Relaxed structures: P63/mmc Mg(0001) on R-3m RbLaS2(0001)

7 cells of Mg(0001) on 4 of RbLaS2(0001), with [41-50] along [1-210]; the film is strained by +3.4% and +3.4% in the plane and −1.5% along its normal. The learned potential PET-MAD placed the film on the substrate, for up to three pairs of terminations. DFT then relaxed up to 6 Å on each side of the interface, with the rest of the substrate held and the rest of the film rigid, and the same atoms of each slab alone.

The interface (La12Mg35Rb12S24), relaxed in r2SCAN+rVV10:
83
Lattice="-8.5906 0 0 4.2953 -7.4397 0 0 0 50.4" pbc="T T F"
Rb -2.185 -3.741 7.072
Rb -4.333 -0.021 7.072
S -0.038 -4.979 9.024
S -2.186 -1.259 9.024
S -4.275 -4.946 9.086
S -6.423 -1.226 9.086
La 2.159 -6.192 10.531
La 0.011 -2.472 10.531
La -2.172 -6.21 10.615
La -4.32 -2.49 10.615
S 0.022 -7.424 12.105
S -2.126 -3.704 12.105
S 2.119 -3.734 12.098
S -0.028 -0.014 12.098
Rb -4.295 -4.96 14.339
Rb 0 -4.96 14.339
Rb -6.443 -1.24 14.339
Rb -2.148 -1.24 14.339
S -2.148 -6.2 16.616
S 2.148 -6.2 16.616
S -4.295 -2.48 16.616
S 0 -2.48 16.616
La -2.148 -3.72 18.143
La 2.148 -3.72 18.143
La -4.295 0 18.143
La 0 0 18.143
S -4.295 -4.96 19.669
S 0 -4.96 19.669
S -6.443 -1.24 19.669
S -2.148 -1.24 19.669
Rb -2.148 -6.2 21.946
Rb 2.148 -6.2 21.946
Rb -4.295 -2.48 21.946
Rb 0 -2.48 21.946
S -4.267 -7.42 24.211
S -6.414 -3.701 24.211
S -2.178 -3.735 24.187
S -4.325 -0.015 24.186
La 0.012 -4.95 25.684
La -2.136 -1.23 25.685
La -4.315 -4.968 25.79
La -6.462 -1.248 25.789
S 2.111 -6.218 27.199
S -0.036 -2.499 27.198
S -2.111 -6.175 27.275
S -4.258 -2.456 27.276
Rb 0.038 -7.41 29.263
Rb -2.105 -3.691 29.263
Mg -4.365 -4.795 33.026
Mg -6.816 -2.667 32.991
Mg -0.686 -0.549 33
Mg -1.912 -6.917 33.055
Mg 1.159 -5.858 33.059
Mg -1.287 -3.74 33.121
Mg -3.746 -1.618 33.083
Mg -3.737 -6.562 35.66
Mg -0.66 -5.51 35.689
Mg 2.403 -4.43 35.659
Mg -3.121 -3.381 35.686
Mg -0.041 -2.303 35.666
Mg -5.576 -1.253 35.67
Mg -2.497 -0.188 35.672
Mg -1.9 -6.921 38.225
Mg 1.168 -5.858 38.225
Mg -4.354 -4.795 38.225
Mg -1.286 -3.732 38.225
Mg -6.809 -2.67 38.225
Mg -3.741 -1.607 38.225
Mg -0.673 -0.544 38.225
Mg -3.736 -6.568 40.8
Mg -0.668 -5.506 40.8
Mg 2.4 -4.443 40.8
Mg -3.122 -3.38 40.8
Mg -0.054 -2.317 40.8
Mg -5.576 -1.254 40.8
Mg -2.509 -0.192 40.8
Mg -1.898 -6.92 43.376
Mg 1.17 -5.858 43.376
Mg -4.353 -4.795 43.376
Mg -1.285 -3.732 43.376
Mg -6.807 -2.669 43.376
Mg -3.739 -1.606 43.376
Mg -0.671 -0.543 43.376

The strained slab of P63/mmc Mg(0001) alone (Mg35), relaxed in r2SCAN+rVV10:
35
Lattice="-8.5906 0 0 4.2953 -7.4397 0 0 0 24" pbc="T T F"
Mg -1.903 -6.916 6.869
Mg 1.165 -5.854 6.868
Mg -4.357 -4.791 6.869
Mg -1.288 -3.729 6.87
Mg -6.811 -2.667 6.869
Mg -3.742 -1.603 6.865
Mg -0.675 -0.54 6.866
Mg -3.742 -6.563 9.434
Mg -0.673 -5.499 9.435
Mg 2.392 -4.437 9.436
Mg -3.13 -3.375 9.436
Mg -0.059 -2.308 9.436
Mg -5.582 -1.248 9.435
Mg -2.514 -0.187 9.435
Mg -1.901 -6.916 11.984
Mg 1.166 -5.854 11.984
Mg -4.356 -4.791 11.984
Mg -1.288 -3.728 11.984
Mg -6.81 -2.665 11.984
Mg -3.742 -1.602 11.984
Mg -0.674 -0.539 11.984
Mg -3.737 -6.564 14.559
Mg -0.669 -5.501 14.559
Mg 2.399 -4.438 14.559
Mg -3.124 -3.375 14.559
Mg -0.055 -2.313 14.559
Mg -5.578 -1.25 14.559
Mg -2.51 -0.187 14.559
Mg -1.9 -6.916 17.135
Mg 1.168 -5.853 17.135
Mg -4.354 -4.79 17.135
Mg -1.286 -3.728 17.135
Mg -6.809 -2.665 17.135
Mg -3.741 -1.602 17.135
Mg -0.673 -0.539 17.135
